Relaxed structures from a DFT study of Co(iPr-amd)2 adsorbed on Si-terminated CoSi2(111)

They can include metastable forms and reference structures, such as a clean host or a free molecule. Learned potentials proposed many of the starting structures, and made any amorphous part.

A slab (C16Co49H34N4Si96, net moment 1.4 μB), relaxed in rev-vdW-DF2 with the first 72 atoms held:
199
Lattice="13.1029 0 0 -6.5515 11.3475 0 0 0 30" pbc="T T F"
Si 4.368 0 6
Si 10.919 0 6
Si 1.092 1.891 6
Si 7.643 1.891 6
Si -2.184 3.783 6
Si 4.368 3.783 6
Si 1.092 5.674 6
Si 7.643 5.674 6
Si -2.184 7.565 6
Si 4.368 7.565 6
Si -5.46 9.456 6
Si 1.092 9.456 6
Co 2.184 0 6.772
Co 8.735 0 6.772
Co -1.092 1.891 6.772
Co 5.46 1.891 6.772
Co 2.184 3.783 6.772
Co 8.735 3.783 6.772
Co -1.092 5.674 6.772
Co 5.459 5.674 6.772
Co -4.368 7.565 6.772
Co 2.184 7.565 6.772
Co -1.092 9.456 6.772
Co 5.459 9.456 6.772
Si 0 0 7.544
Si 6.551 0 7.544
Si 3.276 1.891 7.544
Si 9.827 1.891 7.544
Si 0 3.783 7.544
Si 6.551 3.783 7.544
Si -3.276 5.674 7.544
Si 3.276 5.674 7.544
Si 0 7.565 7.544
Si 6.551 7.565 7.544
Si -3.276 9.456 7.544
Si 3.276 9.456 7.544
Si 2.184 0 9.088
Si 8.735 0 9.088
Si -1.092 1.891 9.088
Si 5.46 1.891 9.088
Si 2.184 3.783 9.088
Si 8.735 3.783 9.088
Si -1.092 5.674 9.088
Si 5.459 5.674 9.088
Si -4.368 7.565 9.088
Si 2.184 7.565 9.088
Si -1.092 9.456 9.088
Si 5.459 9.456 9.088
Co 0 0 9.861
Co 6.551 0 9.861
Co 3.276 1.891 9.861
Co 9.827 1.891 9.861
Co 0 3.783 9.861
Co 6.551 3.783 9.861
Co -3.276 5.674 9.861
Co 3.276 5.674 9.861
Co 0 7.565 9.861
Co 6.551 7.565 9.861
Co -3.276 9.456 9.861
Co 3.276 9.456 9.861
Si 4.368 0 10.633
Si 10.919 0 10.633
Si 1.092 1.891 10.633
Si 7.643 1.891 10.633
Si -2.184 3.783 10.633
Si 4.368 3.783 10.633
Si 1.092 5.674 10.633
Si 7.643 5.674 10.633
Si -2.184 7.565 10.633
Si 4.368 7.565 10.633
Si -5.46 9.456 10.633
Si 1.092 9.456 10.633
Si 3.273 1.887 12.185
Si 9.823 1.888 12.186
Si -0.002 3.778 12.186
Si 6.548 3.777 12.186
Si 3.273 5.67 12.186
Si 9.826 5.67 12.184
Si -0.001 7.561 12.186
Si 6.549 7.561 12.186
Si -3.278 9.453 12.186
Si 3.273 9.454 12.185
Si -0.003 11.344 12.185
Si 6.548 11.344 12.186
Co 1.09 1.887 12.94
Co 7.64 1.887 12.94
Co 4.364 3.777 12.938
Co 10.916 3.779 12.937
Co 1.089 5.669 12.94
Co 7.642 5.668 12.936
Co -2.184 7.561 12.937
Co 4.364 7.563 12.937
Co 1.09 9.454 12.938
Co 7.64 9.453 12.939
Co -2.186 11.345 12.939
Co 4.364 11.345 12.939
Si 5.456 1.888 13.727
Si 12.009 1.888 13.722
Si 2.182 3.778 13.726
Si 8.733 3.778 13.724
Si -1.093 5.669 13.723
Si 5.457 5.67 13.716
Si 2.181 7.562 13.723
Si 8.734 7.561 13.718
Si -1.094 9.454 13.72
Si 5.457 9.454 13.723
Si -4.37 11.344 13.723
Si 2.182 11.345 13.725
Si 7.645 5.672 15.25
Si 4.366 0.003 15.256
Si 10.918 0 15.256
Si 1.095 1.891 15.259
Si 7.64 1.889 15.254
Si -2.184 3.783 15.252
Si 4.364 3.778 15.257
Si 1.092 5.671 15.258
Si -2.184 7.561 15.252
Si 4.365 7.568 15.252
Si 1.094 9.46 15.253
Si 7.642 9.455 15.256
Co 8.735 -0.001 16.03
Co 5.452 1.889 16.032
Co 12.009 1.89 16.023
Co 2.186 3.78 16.029
Co 8.735 3.781 16.028
Co -1.093 5.668 16.026
Co 5.457 5.67 16.014
Co 2.181 7.565 16.025
Co 8.734 7.559 16.018
Co -1.092 9.457 16.021
Co 5.459 9.457 16.027
Co -4.369 11.343 16.026
Si 0.001 0.006 16.711
Si 6.552 -0.001 16.709
Si 3.264 1.883 16.743
Si 9.825 1.892 16.703
Si 0.002 3.768 16.71
Si 6.554 3.781 16.691
Si -3.276 5.673 16.717
Si 3.275 5.676 16.707
Si -0.005 7.57 16.692
Si 6.545 7.555 16.692
Si -3.274 9.45 16.692
Si 3.274 9.453 16.716
H -5.313 9.242 18.767
H 4.269 3.757 18.858
H 0.274 5.676 18.927
H 11.187 0.114 19.064
H 5.641 1.728 19.499
H -1.909 9.767 19.5
H 5.819 4.101 19.659
H -1.529 4.39 19.651
H 2.475 4.711 19.723
C 4.82 3.663 19.805
C 7.437 9.237 19.807
H 6.53 9.853 19.85
H 10.165 1.319 19.872
C 0.704 5.851 19.923
H 1.334 6.751 19.853
H -0.812 11.086 19.944
C 10.788 0.428 20.04
H 7.165 8.202 20.068
N 3.678 1.488 20.17
C 4.954 2.208 20.225
N 1.045 3.336 20.197
C -1.73 10.565 20.238
C 3.646 0.15 20.282
Co 1.743 1.563 20.321
C -0.201 2.907 20.438
C 1.586 4.682 20.37
H 3.58 10.975 20.416
N -4.178 11.116 20.409
N -0.136 1.571 20.527
C -1.442 3.745 20.538
H 10.767 3.119 20.589
H 4.309 4.252 20.578
H -0.112 6.068 20.627
H -3.688 9.1 20.574
C -4.568 9.75 20.735
C 11.928 0.676 21.034
H -1.563 10.089 21.217
H 5.888 11.06 21.157
H -1.416 4.393 21.427
C 5.575 2.128 21.627
H 6.54 2.659 21.645
C 2.03 4.867 21.827
H 5.751 1.092 21.947
H 2.583 5.812 21.947
H 2.675 4.037 22.151
C -4.944 9.649 22.219
C 11.43 1.07 22.432
H 10.816 1.981 22.421
H 4.906 2.603 22.362
H 1.152 4.895 22.493
H 7.874 8.618 22.476
H -5.788 10.312 22.458
H 10.813 0.259 22.847
H -4.097 9.946 22.855
H 12.281 1.236 23.109

A slab (C16Co49H34N4Si96, net moment 2.1 μB), relaxed in rev-vdW-DF2 with the first 72 atoms held:
199
Lattice="13.1029 0 0 -6.5515 11.3475 0 0 0 30" pbc="T T F"
Si 4.368 0 6
Si 10.919 0 6
Si 1.092 1.891 6
Si 7.643 1.891 6
Si -2.184 3.783 6
Si 4.368 3.783 6
Si 1.092 5.674 6
Si 7.643 5.674 6
Si -2.184 7.565 6
Si 4.368 7.565 6
Si -5.46 9.456 6
Si 1.092 9.456 6
Co 2.184 0 6.772
Co 8.735 0 6.772
Co -1.092 1.891 6.772
Co 5.46 1.891 6.772
Co 2.184 3.783 6.772
Co 8.735 3.783 6.772
Co -1.092 5.674 6.772
Co 5.459 5.674 6.772
Co -4.368 7.565 6.772
Co 2.184 7.565 6.772
Co -1.092 9.456 6.772
Co 5.459 9.456 6.772
Si 0 0 7.544
Si 6.551 0 7.544
Si 3.276 1.891 7.544
Si 9.827 1.891 7.544
Si 0 3.783 7.544
Si 6.551 3.783 7.544
Si -3.276 5.674 7.544
Si 3.276 5.674 7.544
Si 0 7.565 7.544
Si 6.551 7.565 7.544
Si -3.276 9.456 7.544
Si 3.276 9.456 7.544
Si 2.184 0 9.088
Si 8.735 0 9.088
Si -1.092 1.891 9.088
Si 5.46 1.891 9.088
Si 2.184 3.783 9.088
Si 8.735 3.783 9.088
Si -1.092 5.674 9.088
Si 5.459 5.674 9.088
Si -4.368 7.565 9.088
Si 2.184 7.565 9.088
Si -1.092 9.456 9.088
Si 5.459 9.456 9.088
Co 0 0 9.861
Co 6.551 0 9.861
Co 3.276 1.891 9.861
Co 9.827 1.891 9.861
Co 0 3.783 9.861
Co 6.551 3.783 9.861
Co -3.276 5.674 9.861
Co 3.276 5.674 9.861
Co 0 7.565 9.861
Co 6.551 7.565 9.861
Co -3.276 9.456 9.861
Co 3.276 9.456 9.861
Si 4.368 0 10.633
Si 10.919 0 10.633
Si 1.092 1.891 10.633
Si 7.643 1.891 10.633
Si -2.184 3.783 10.633
Si 4.368 3.783 10.633
Si 1.092 5.674 10.633
Si 7.643 5.674 10.633
Si -2.184 7.565 10.633
Si 4.368 7.565 10.633
Si -5.46 9.456 10.633
Si 1.092 9.456 10.633
Si 13.099 0.001 12.181
Si 3.268 1.89 12.186
Si 9.831 1.885 12.183
Si -0.002 3.773 12.18
Si 6.545 3.779 12.185
Si 3.274 5.671 12.185
Si 9.833 5.659 12.188
Si 0 7.561 12.182
Si 6.551 7.562 12.185
Si -3.281 9.457 12.186
Si 3.28 9.46 12.187
Si -0.006 11.346 12.184
Co 4.36 0.001 12.937
Co 1.088 1.89 12.939
Co 7.642 1.888 12.939
Co 4.36 3.779 12.94
Co 1.09 5.668 12.934
Co 7.644 5.669 12.937
Co -2.185 7.563 12.927
Co 4.369 7.565 12.94
Co 1.094 9.456 12.935
Co 7.638 9.457 12.945
Co 10.923 0.004 12.957
Co 10.927 3.764 12.956
Si 2.17 -0.001 13.717
Si 8.736 0.004 13.705
Si 5.452 1.89 13.713
Si 2.169 3.78 13.72
Si 8.739 3.775 13.7
Si -1.09 5.663 13.702
Si 5.456 5.668 13.712
Si 2.183 7.565 13.704
Si 8.736 7.561 13.7
Si -1.094 9.456 13.704
Si 5.46 9.459 13.712
Si -1.077 1.881 13.764
Si 4.346 0.004 15.247
Si 7.633 5.662 15.25
Si -2.171 7.559 15.231
Si 1.093 9.469 15.244
Si 10.942 0.008 15.282
Si 1.083 1.89 15.263
Si 7.628 1.897 15.252
Si -2.15 3.738 15.283
Si 4.341 3.782 15.253
Si 1.091 5.677 15.253
Si 4.369 7.557 15.251
Si 7.628 9.462 15.274
Co 8.742 0.029 15.998
Co 5.441 1.891 16.017
Co 2.138 3.776 16.026
Co 8.74 3.77 15.989
Co -1.086 5.657 15.994
Co 5.447 5.659 16.016
Co -4.361 7.553 15.992
Co 2.183 7.57 16.001
Co -1.09 9.46 16.006
Co 5.456 9.455 16.004
Co -4.405 11.343 16.02
Co -1.035 1.848 16.116
Si -3.256 5.667 16.618
Si -3.262 9.446 16.63
Si 3.257 9.461 16.639
Si 6.541 0.002 16.664
Si 3.263 1.892 16.665
Si 6.549 3.774 16.684
Si 3.262 5.67 16.667
Si 6.553 7.54 16.666
Si -0.003 7.561 16.66
Si 9.841 1.913 16.768
Si -0.024 3.829 16.89
Si -6.536 11.32 16.995
H -5.025 9.393 18.448
Co 11.462 1.993 18.462
N -0.253 3.603 18.734
N 6.487 10.734 18.768
H 2.298 0.48 18.898
H 1.491 2.519 18.904
H 8.349 4.762 18.907
H 8.209 0.242 18.951
H 2.051 5.036 19.005
H -0.144 6.209 19.198
H 5.372 8.476 19.329
C -5.407 10.007 19.284
H 8.742 1.859 19.409
C -1.23 4.382 19.441
C 5.261 10.623 19.396
N 11.027 0.334 19.49
H 3.746 9.118 19.471
C 0.952 3.225 19.558
H 9.239 6.126 19.623
N 10.81 3.692 19.674
H -3.357 10.554 19.736
C -4.341 11.044 19.661
C 8.576 0.843 19.794
C 8.75 5.167 19.847
H -1.8 6.432 19.801
C 4.78 9.25 19.825
C 1.901 4.384 19.876
C -0.913 5.789 19.857
H 2.885 3.971 20.148
H 7.054 8.119 20.267
C 9.84 0.224 20.377
C 9.687 4.164 20.522
H 7.902 5.368 20.521
C 7.552 9.069 20.489
H 1.969 0.152 20.632
H 7.788 0.878 20.562
H -0.064 1.615 20.64
H 3.051 10.513 20.555
H 9.091 3.258 20.695
H 1.545 4.99 20.722
C 0.54 2.511 20.844
H -4.53 8.826 20.82
H -0.534 5.811 20.892
H 4.791 9.084 20.913
H 7.045 9.558 21.335
H 1.442 2.209 21.394
H -0.04 3.179 21.501
H 10.578 1.857 21.619
C 10.239 0.821 21.734
C 10.134 4.655 21.907
H -2.578 5.68 21.886
H 11.066 0.246 22.18
H -2.202 3.998 22.344
H 9.386 0.799 22.429
H 9.264 4.648 22.579

A slab (C16Co49H34N4Si96, net moment 1.2 μB), relaxed in rev-vdW-DF2 with the first 72 atoms held:
199
Lattice="13.1029 0 0 -6.5515 11.3475 0 0 0 30" pbc="T T F"
Si 4.368 0 6
Si 10.919 0 6
Si 1.092 1.891 6
Si 7.643 1.891 6
Si -2.184 3.783 6
Si 4.368 3.783 6
Si 1.092 5.674 6
Si 7.643 5.674 6
Si -2.184 7.565 6
Si 4.368 7.565 6
Si -5.46 9.456 6
Si 1.092 9.456 6
Co 2.184 0 6.772
Co 8.735 0 6.772
Co -1.092 1.891 6.772
Co 5.46 1.891 6.772
Co 2.184 3.783 6.772
Co 8.735 3.783 6.772
Co -1.092 5.674 6.772
Co 5.459 5.674 6.772
Co -4.368 7.565 6.772
Co 2.184 7.565 6.772
Co -1.092 9.456 6.772
Co 5.459 9.456 6.772
Si 0 0 7.544
Si 6.551 0 7.544
Si 3.276 1.891 7.544
Si 9.827 1.891 7.544
Si 0 3.783 7.544
Si 6.551 3.783 7.544
Si -3.276 5.674 7.544
Si 3.276 5.674 7.544
Si 0 7.565 7.544
Si 6.551 7.565 7.544
Si -3.276 9.456 7.544
Si 3.276 9.456 7.544
Si 2.184 0 9.088
Si 8.735 0 9.088
Si -1.092 1.891 9.088
Si 5.46 1.891 9.088
Si 2.184 3.783 9.088
Si 8.735 3.783 9.088
Si -1.092 5.674 9.088
Si 5.459 5.674 9.088
Si -4.368 7.565 9.088
Si 2.184 7.565 9.088
Si -1.092 9.456 9.088
Si 5.459 9.456 9.088
Co 0 0 9.861
Co 6.551 0 9.861
Co 3.276 1.891 9.861
Co 9.827 1.891 9.861
Co 0 3.783 9.861
Co 6.551 3.783 9.861
Co -3.276 5.674 9.861
Co 3.276 5.674 9.861
Co 0 7.565 9.861
Co 6.551 7.565 9.861
Co -3.276 9.456 9.861
Co 3.276 9.456 9.861
Si 4.368 0 10.633
Si 10.919 0 10.633
Si 1.092 1.891 10.633
Si 7.643 1.891 10.633
Si -2.184 3.783 10.633
Si 4.368 3.783 10.633
Si 1.092 5.674 10.633
Si 7.643 5.674 10.633
Si -2.184 7.565 10.633
Si 4.368 7.565 10.633
Si -5.46 9.456 10.633
Si 1.092 9.456 10.633
Si 3.271 1.89 12.185
Si 9.824 1.884 12.18
Si -0.005 3.778 12.187
Si 6.551 3.779 12.186
Si 3.274 5.672 12.183
Si 9.822 5.665 12.186
Si -0.004 7.562 12.185
Si 6.552 7.555 12.185
Si -3.281 9.452 12.183
Si 3.274 9.451 12.187
Si -0.003 11.343 12.187
Si 6.548 11.342 12.187
Co 1.088 1.887 12.941
Co 7.643 1.888 12.94
Co 4.366 3.783 12.935
Co 10.912 3.774 12.942
Co 1.091 5.673 12.935
Co 7.643 5.664 12.944
Co -2.192 7.561 12.933
Co 4.368 7.559 12.938
Co 7.641 9.448 12.937
Co 1.091 9.452 12.94
Co -2.191 11.344 12.934
Co 4.365 11.343 12.944
Si 5.457 1.89 13.707
Si 12.006 1.886 13.721
Si 2.182 3.781 13.718
Si 8.735 3.772 13.737
Si -1.097 5.67 13.704
Si 5.46 5.67 13.727
Si 2.185 7.564 13.724
Si 8.731 7.558 13.725
Si -1.097 9.453 13.714
Si 5.457 9.452 13.719
Si -4.374 11.342 13.722
Si 2.183 11.346 13.72
Si 4.364 3.79 15.249
Si 1.099 5.682 15.249
Si -2.191 7.57 15.248
Si -2.197 11.345 15.247
Si 10.908 0.014 15.27
Si 1.088 1.894 15.257
Si 7.651 1.891 15.263
Si 10.91 3.767 15.267
Si 7.648 5.656 15.258
Si 4.368 7.556 15.252
Si 7.648 9.445 15.251
Si 1.092 9.461 15.257
Co 8.733 0.013 16.02
Co 5.449 1.895 15.997
Co 12.001 1.894 16.022
Co 2.183 3.786 16.019
Co -1.095 5.678 15.991
Co 5.463 5.67 16.034
Co 2.184 7.57 16.032
Co 8.732 7.553 16.032
Co 5.458 9.447 16.015
Co -1.099 9.454 16.013
Co -4.376 11.345 16.027
Co 8.747 3.745 16.053
Si 6.536 0.007 16.656
Si 3.274 1.891 16.695
Si -0.006 3.798 16.666
Si 6.557 3.779 16.689
Si 3.275 5.675 16.721
Si 9.821 5.656 16.672
Si -0.007 7.56 16.689
Si 6.551 7.561 16.711
Si -3.282 9.451 16.718
Si 3.285 9.463 16.686
Si 6.537 11.332 16.666
Si 9.85 1.852 16.935
H 1.186 9.472 18.612
H 0.618 2.042 18.663
H 6 2.056 19.007
H -2.048 5.935 18.997
H 4.739 8.534 19.448
H -0.683 3.84 19.525
H 0.595 10.852 19.546
H -5.863 10.977 19.488
C 1.058 9.86 19.631
Co 10.192 1.434 19.655
H 2.008 1.563 19.657
C 0.92 1.728 19.671
H 8.761 5.585 19.715
N 11.882 0.425 19.779
N 10.46 3.329 19.801
N 3.34 10.874 19.819
H 6.312 9.24 19.854
C 4.655 10.624 19.91
N 8.563 2.348 20.015
C 6.04 2.435 20.038
H 5.926 3.528 19.996
C -1.643 5.682 19.986
H -0.636 6.127 20.04
C 0.222 0.441 20.083
C 9.182 3.534 20.13
C 5.245 9.255 20.106
C -1.504 4.168 20.182
H 2.841 8.89 20.215
H 0.353 9.196 20.156
H 0.715 2.544 20.374
C 2.394 9.89 20.362
H 7.45 4.732 20.549
C 8.537 4.839 20.492
H 5.172 2.027 20.582
H 7.32 0.893 20.706
C 7.33 1.989 20.73
H -2.26 6.156 20.762
H 5.128 8.906 21.145
H 8.904 5.227 21.454
C 0.492 0.161 21.57
C -1.131 3.869 21.641
H 1.577 0.168 21.759
H -1.047 2.787 21.811
H -0.174 4.345 21.907
C 2.233 10.09 21.877
H 6.649 10.537 21.895
H 1.785 11.067 22.106
H 0.033 0.942 22.195
C 7.366 2.385 22.214
H -1.908 4.26 22.317
H 1.587 9.306 22.3
H 7.236 3.466 22.364
H 3.209 10.045 22.384
H 8.321 2.087 22.674
H 6.553 1.876 22.753

A slab (C16Co49H34N4Si96, net moment 0.4 μB), relaxed in rev-vdW-DF2 with the first 72 atoms held:
199
Lattice="13.1029 0 0 -6.5515 11.3475 0 0 0 30" pbc="T T F"
Si 4.368 0 6
Si 10.919 0 6
Si 1.092 1.891 6
Si 7.643 1.891 6
Si -2.184 3.783 6
Si 4.368 3.783 6
Si 1.092 5.674 6
Si 7.643 5.674 6
Si -2.184 7.565 6
Si 4.368 7.565 6
Si -5.46 9.456 6
Si 1.092 9.456 6
Co 2.184 0 6.772
Co 8.735 0 6.772
Co -1.092 1.891 6.772
Co 5.46 1.891 6.772
Co 2.184 3.783 6.772
Co 8.735 3.783 6.772
Co -1.092 5.674 6.772
Co 5.459 5.674 6.772
Co -4.368 7.565 6.772
Co 2.184 7.565 6.772
Co -1.092 9.456 6.772
Co 5.459 9.456 6.772
Si 0 0 7.544
Si 6.551 0 7.544
Si 3.276 1.891 7.544
Si 9.827 1.891 7.544
Si 0 3.783 7.544
Si 6.551 3.783 7.544
Si -3.276 5.674 7.544
Si 3.276 5.674 7.544
Si 0 7.565 7.544
Si 6.551 7.565 7.544
Si -3.276 9.456 7.544
Si 3.276 9.456 7.544
Si 2.184 0 9.088
Si 8.735 0 9.088
Si -1.092 1.891 9.088
Si 5.46 1.891 9.088
Si 2.184 3.783 9.088
Si 8.735 3.783 9.088
Si -1.092 5.674 9.088
Si 5.459 5.674 9.088
Si -4.368 7.565 9.088
Si 2.184 7.565 9.088
Si -1.092 9.456 9.088
Si 5.459 9.456 9.088
Co 0 0 9.861
Co 6.551 0 9.861
Co 3.276 1.891 9.861
Co 9.827 1.891 9.861
Co 0 3.783 9.861
Co 6.551 3.783 9.861
Co -3.276 5.674 9.861
Co 3.276 5.674 9.861
Co 0 7.565 9.861
Co 6.551 7.565 9.861
Co -3.276 9.456 9.861
Co 3.276 9.456 9.861
Si 4.368 0 10.633
Si 10.919 0 10.633
Si 1.092 1.891 10.633
Si 7.643 1.891 10.633
Si -2.184 3.783 10.633
Si 4.368 3.783 10.633
Si 1.092 5.674 10.633
Si 7.643 5.674 10.633
Si -2.184 7.565 10.633
Si 4.368 7.565 10.633
Si -5.46 9.456 10.633
Si 1.092 9.456 10.633
Si 0 0 12.189
Si 3.277 1.897 12.185
Si 9.829 1.879 12.186
Si -0.002 3.781 12.182
Si 6.55 3.778 12.191
Si 3.274 5.671 12.182
Si 9.819 5.674 12.185
Si -0.004 7.562 12.188
Si 6.545 7.562 12.182
Si 3.279 9.448 12.18
Si -3.28 9.452 12.184
Si 0.001 11.343 12.183
Co 1.095 1.903 12.939
Co 7.648 1.878 12.939
Co 4.367 3.787 12.947
Co 10.916 3.779 12.925
Co 1.089 5.668 12.934
Co -2.193 7.563 12.939
Co 1.093 9.457 12.938
Co 7.641 9.451 12.937
Co -2.184 11.345 12.926
Co 4.368 11.336 12.945
Co 7.636 5.676 12.951
Co 4.367 7.557 12.952
Si 2.18 0.002 13.697
Si 5.46 1.89 13.704
Si 12.01 1.886 13.705
Si 2.189 3.796 13.738
Si 8.734 3.777 13.696
Si -1.095 5.672 13.706
Si 5.459 5.677 13.736
Si 2.185 7.563 13.703
Si 8.722 7.564 13.731
Si 5.459 9.441 13.728
Si -1.094 9.454 13.706
Si 2.194 11.329 13.73
Si 4.366 0 15.236
Si 7.66 1.846 15.25
Si 1.109 1.931 15.248
Si -2.176 3.78 15.233
Si -2.208 7.565 15.249
Si 4.362 3.799 15.268
Si 1.088 5.675 15.251
Si 7.643 5.684 15.281
Si 4.361 7.564 15.294
Si -5.45 9.457 15.258
Si 1.084 9.454 15.26
Si 4.38 11.309 15.273
Co 2.185 0.021 15.984
Co -1.083 1.893 15.998
Co 5.461 1.881 15.996
Co 8.742 3.758 15.98
Co -1.107 5.669 16.002
Co 5.473 5.681 16.044
Co 2.155 7.57 15.985
Co 8.704 7.572 16.047
Co 5.49 9.42 16.028
Co -1.113 9.456 16.003
Co 2.217 11.286 16.047
Co 2.202 3.83 16.063
Si -0.003 0.009 16.629
Si 9.841 1.884 16.645
Si 6.557 3.756 16.614
Si -0.017 7.561 16.643
Si 3.271 1.888 16.669
Si -0.006 3.782 16.694
Si 9.824 5.667 16.665
Si -3.285 9.466 16.688
Si -0.001 11.343 16.678
Si 3.31 5.767 16.807
Si 3.331 9.346 16.899
Si 6.526 7.528 16.977
H 7.416 9.845 18.389
H 4.227 3.289 18.695
H 9.177 0.278 18.802
N 3.448 9.005 18.791
H 0.864 9.845 18.804
H 7.767 4.284 18.921
H 1.01 5.266 18.889
N 6.55 7.315 18.916
H 4.936 10.401 19.047
Co 4.418 7.194 19.152
H 8.581 7.77 19.226
H 8.686 5.728 19.34
C 6.55 5.976 19.413
C 2.303 8.406 19.422
C 7.54 9.597 19.448
C 7.788 5.156 19.598
H -0.132 6.417 19.609
C 1.02 9.132 19.629
C 4.025 10.141 19.614
C 9.716 0.056 19.734
C 3.956 3.55 19.727
H 3.013 4.106 19.684
N 5.34 5.617 19.704
C 7.622 8.101 19.668
H 0.164 8.449 19.658
C 0.662 5.693 19.84
N 2.649 7.214 19.797
H -4.619 10.057 19.778
H 10.375 0.912 19.943
H 6.722 10.057 20.016
H 5.998 3.708 20.243
H 3.787 2.611 20.276
C 5.093 4.326 20.371
H 0.215 4.88 20.433
H 7.885 4.779 20.628
C 1.825 6.305 20.617
H 1.035 9.712 20.568
H 2.438 11.331 20.557
H 2.507 5.485 20.867
H 4.951 8.699 20.967
C 4.393 9.647 21.01
C 7.642 7.817 21.176
H 7.939 6.795 21.434
H 5.009 10.397 21.528
H 6.666 8.017 21.64
H -4.73 8.496 21.641
H 3.489 9.478 21.618
H 0.631 7.709 21.82
C 4.915 4.58 21.872
C 1.402 6.938 21.946
H 4.079 5.266 22.069
H 5.822 5.031 22.304
H 4.716 3.632 22.393
H 2.264 7.385 22.463
H 0.985 6.154 22.596
